Relaxed structures: Fm-3m CaO(100) on C2/m In2Ge2O7(010)

6 cells of CaO(100) on 2 of In2Ge2O7(010), with [03-1] along [101]; the film is strained by −1.5% and −4.8% in the plane and +1.9% along its normal. The learned potential PET-MAD placed the film on the substrate, for up to three pairs of terminations. DFT then relaxed up to 6 Å on each side of the interface, with the rest of the substrate held and the rest of the film rigid, and the same atoms of each slab alone.

The interface (48 Ca, 20 Ge, 20 In and 118 O atoms), relaxed in r2SCAN+rVV10:
206
Lattice="3.5105 6.5385 0 -6.3665 6.5385 0 0 0 53.76" pbc="T T F"
O 0.713 1.854 6.769
O -2.145 4.686 6.764
O -0.715 8.393 6.769
O -3.573 11.225 6.764
In -0.715 3.272 6.979
In -2.143 9.811 6.979
O -3.897 6.54 7.848
O 1.042 6.54 7.848
Ge -3.05 5.064 8.233
Ge 1.888 5.064 8.233
Ge -4.744 8.017 8.233
Ge 0.195 8.017 8.233
O -1.941 2.545 8.529
O 0.513 3.999 8.53
O -3.369 9.083 8.529
O -0.915 10.538 8.53
O 0.666 1.473 9.716
O -2.095 5.066 9.715
O -0.762 8.011 9.716
O -3.523 11.605 9.715
In -0.714 3.271 10.13
In -2.143 9.809 10.13
In -0.001 0.001 11.073
In -1.429 6.539 11.073
O -1.387 1.701 11.358
O -0.042 4.838 11.359
O -2.815 8.24 11.358
O -1.47 11.377 11.359
O -3.183 3.269 12.793
O 1.755 3.269 12.793
Ge -3.974 4.805 12.793
Ge 0.964 4.805 12.793
O -2.644 5.948 12.793
O 2.294 5.948 12.793
O -5.15 7.129 12.793
O -0.212 7.129 12.793
Ge -3.82 8.272 12.793
Ge 1.118 8.272 12.793
O -1.421 1.696 14.257
O -0.007 4.842 14.257
O -2.849 8.235 14.257
O -1.435 11.38 14.257
In 0 0 14.498
In -1.428 6.539 14.498
In -0.714 3.269 15.492
In -2.142 9.808 15.492
O 0.707 1.573 15.733
O -2.135 4.966 15.733
O -0.721 8.111 15.733
O -3.563 11.504 15.733
O -1.93 2.679 17.197
O 0.502 3.86 17.197
Ge -3.106 5.003 17.197
Ge 1.832 5.003 17.197
O -3.897 6.538 17.197
O 1.041 6.539 17.197
Ge -4.688 8.074 17.197
Ge 0.25 8.074 17.197
O -3.358 9.217 17.197
O -0.926 10.398 17.197
O 0.707 1.573 18.661
O -2.135 4.966 18.661
O -0.721 8.111 18.661
O -3.563 11.504 18.661
In -0.714 3.269 18.902
In -2.142 9.808 18.902
In 0 0 19.897
In -1.428 6.539 19.897
O -1.421 1.696 20.137
O -0.007 4.842 20.137
O -2.849 8.235 20.137
O -1.435 11.38 20.137
O -3.183 3.269 21.601
O 1.755 3.269 21.601
Ge -3.974 4.805 21.601
Ge 0.964 4.805 21.601
O -2.644 5.948 21.601
O 2.294 5.948 21.601
O -5.15 7.129 21.601
O -0.212 7.129 21.601
Ge -3.82 8.272 21.601
Ge 1.118 8.272 21.601
O -1.408 1.687 23.049
O -0.03 4.835 23.047
O -2.826 8.242 23.047
O -1.448 11.39 23.049
In 0 0 23.28
In -1.428 6.539 23.35
In -0.753 3.232 24.275
In -2.102 9.845 24.275
O 0.75 1.446 24.573
O -2.124 4.91 24.588
O -0.731 8.167 24.588
O -3.605 11.631 24.573
O 0.514 3.833 25.836
O -3.37 9.244 25.836
O -1.877 2.422 26.028
Ge 1.728 5.104 25.979
Ge -4.583 7.972 25.978
O -0.978 10.655 26.029
Ge -2.966 5.013 26.143
Ge 0.111 8.063 26.143
O 0.583 6.394 26.196
O -3.437 6.682 26.196
In -0.517 3.172 27.517
O 2.571 4.93 27.491
O -5.426 8.146 27.491
In -2.337 9.904 27.517
O -2.005 4.711 27.571
O -0.85 8.365 27.571
O -0.015 3.28 29.567
O -2.839 9.796 29.568
Ca 1.863 4.991 29.731
Ca -4.716 8.085 29.731
Ca -1.58 4.978 29.889
Ca -1.273 8.098 29.889
Ca -4.7 4.958 30.103
O 0.251 6.48 30.121
O -3.104 6.596 30.121
Ca 1.847 8.117 30.103
O -3.182 3.268 30.183
O -6.365 6.538 30.15
O -1.571 1.644 32.423
Ca 0.113 3.286 32.429
O -1.476 4.9 32.426
O 1.818 4.854 32.372
Ca -6.365 6.538 32.428
Ca 0.213 6.506 32.42
Ca -3.066 6.57 32.42
O -4.671 8.222 32.372
O -1.377 8.176 32.426
Ca -2.966 9.789 32.429
O -1.281 11.431 32.423
Ca -3.182 3.269 32.454
Ca -1.59 1.634 34.849
O -3.182 3.269 34.849
O 0.111 3.269 34.849
Ca -4.773 4.903 34.849
Ca -1.481 4.903 34.849
Ca 1.811 4.903 34.849
O -6.365 6.538 34.849
O -3.073 6.538 34.849
O 0.22 6.538 34.849
Ca -4.664 8.172 34.849
Ca -1.372 8.172 34.849
O -2.964 9.807 34.849
O -1.59 1.634 37.291
Ca -3.182 3.269 37.291
Ca 0.111 3.269 37.291
O -4.773 4.903 37.291
O -1.481 4.903 37.291
O 1.811 4.903 37.291
Ca -6.365 6.538 37.291
Ca -3.073 6.538 37.291
Ca 0.22 6.538 37.291
O -4.664 8.172 37.291
O -1.372 8.172 37.291
Ca -2.964 9.807 37.291
Ca -1.59 1.634 39.732
O -3.182 3.269 39.732
O 0.111 3.269 39.732
Ca -4.773 4.903 39.732
Ca -1.481 4.903 39.732
Ca 1.811 4.903 39.732
O -6.365 6.538 39.732
O -3.073 6.538 39.732
O 0.22 6.538 39.732
Ca -4.664 8.172 39.732
Ca -1.372 8.172 39.732
O -2.964 9.807 39.732
O -1.59 1.634 42.173
Ca -3.182 3.269 42.173
Ca 0.111 3.269 42.173
O -4.773 4.903 42.173
O -1.481 4.903 42.173
O 1.811 4.903 42.173
Ca -6.365 6.538 42.173
Ca -3.073 6.538 42.173
Ca 0.22 6.538 42.173
O -4.664 8.172 42.173
O -1.372 8.172 42.173
Ca -2.964 9.807 42.173
Ca -1.589 1.633 44.601
O -3.181 3.268 44.584
O 0.111 3.268 44.584
Ca -4.773 4.902 44.601
Ca -1.48 4.902 44.601
Ca 1.812 4.902 44.601
O -6.365 6.538 44.584
O -3.072 6.538 44.584
O 0.22 6.538 44.584
Ca -4.664 8.172 44.601
Ca -1.371 8.172 44.601
O -2.963 9.807 44.584
Ca -3.18 3.265 47.017
Ca 0.112 3.265 47.017
O -1.481 4.9 46.972
O 1.812 4.9 46.972
Ca -6.363 6.535 47.017
Ca -3.071 6.535 47.017
Ca 0.221 6.535 47.017
O -4.664 8.169 46.972
O -1.372 8.169 46.972
O 1.921 8.169 46.972
Ca -2.962 9.804 47.017
O -1.263 11.439 46.972

The strained slab of Fm-3m CaO(100) alone (48 Ca and 48 O atoms), relaxed in r2SCAN+rVV10:
96
Lattice="3.5105 6.5385 0 -6.3665 6.5385 0 0 0 30.24" pbc="T T F"
Ca -1.586 1.634 6.626
Ca -4.77 4.904 6.625
Ca -1.477 4.904 6.625
Ca 1.815 4.904 6.625
Ca -4.661 8.173 6.625
Ca -1.368 8.173 6.625
O -3.178 3.269 6.653
O 0.114 3.269 6.653
O -6.361 6.538 6.653
O -3.069 6.538 6.652
O 0.223 6.538 6.653
O -2.96 9.807 6.652
O -1.587 1.635 9.023
Ca -3.178 3.269 9.034
Ca 0.114 3.269 9.034
O -4.77 4.904 9.023
O -1.478 4.904 9.023
O 1.815 4.904 9.023
Ca -6.362 6.539 9.034
Ca -3.069 6.539 9.034
Ca 0.223 6.538 9.034
O -4.661 8.173 9.023
O -1.368 8.173 9.023
Ca -2.96 9.808 9.034
Ca -1.587 1.636 11.459
O -3.178 3.27 11.459
O 0.114 3.27 11.459
Ca -4.77 4.905 11.459
Ca -1.478 4.905 11.459
Ca 1.815 4.905 11.459
O -6.362 6.54 11.459
O -3.069 6.54 11.459
O 0.223 6.54 11.459
Ca -4.661 8.174 11.459
Ca -1.369 8.174 11.459
O -2.96 9.809 11.459
O -1.587 1.636 13.901
Ca -3.178 3.27 13.901
Ca 0.114 3.27 13.901
O -4.77 4.905 13.901
O -1.478 4.905 13.901
O 1.815 4.905 13.901
Ca -6.362 6.54 13.901
Ca -3.069 6.54 13.901
Ca 0.223 6.54 13.901
O -4.661 8.174 13.901
O -1.369 8.174 13.901
Ca -2.96 9.809 13.901
Ca -1.587 1.636 16.342
O -3.178 3.27 16.342
O 0.114 3.27 16.342
Ca -4.77 4.905 16.342
Ca -1.478 4.905 16.342
Ca 1.815 4.905 16.342
O -6.362 6.54 16.342
O -3.069 6.54 16.342
O 0.223 6.54 16.342
Ca -4.661 8.174 16.342
Ca -1.369 8.174 16.342
O -2.96 9.809 16.342
O -1.587 1.636 18.783
Ca -3.178 3.27 18.783
Ca 0.114 3.27 18.783
O -4.77 4.905 18.783
O -1.478 4.905 18.783
O 1.815 4.905 18.783
Ca -6.362 6.54 18.783
Ca -3.069 6.54 18.783
Ca 0.223 6.54 18.783
O -4.661 8.174 18.783
O -1.369 8.174 18.783
Ca -2.96 9.809 18.783
Ca -1.586 1.635 21.211
O -3.178 3.27 21.194
O 0.114 3.27 21.194
Ca -4.769 4.904 21.211
Ca -1.477 4.904 21.211
Ca 1.815 4.904 21.211
O -6.362 6.539 21.194
O -3.069 6.539 21.194
O 0.223 6.539 21.194
Ca -4.66 8.173 21.211
Ca -1.368 8.173 21.211
O -2.96 9.808 21.194
O -1.587 1.632 23.582
Ca -3.177 3.267 23.628
Ca 0.115 3.267 23.628
O -4.77 4.902 23.582
O -1.478 4.902 23.582
O 1.815 4.902 23.582
Ca -6.36 6.536 23.628
Ca -3.068 6.536 23.628
Ca 0.225 6.536 23.628
O -4.661 8.171 23.582
O -1.368 8.171 23.582
Ca -2.959 9.806 23.628
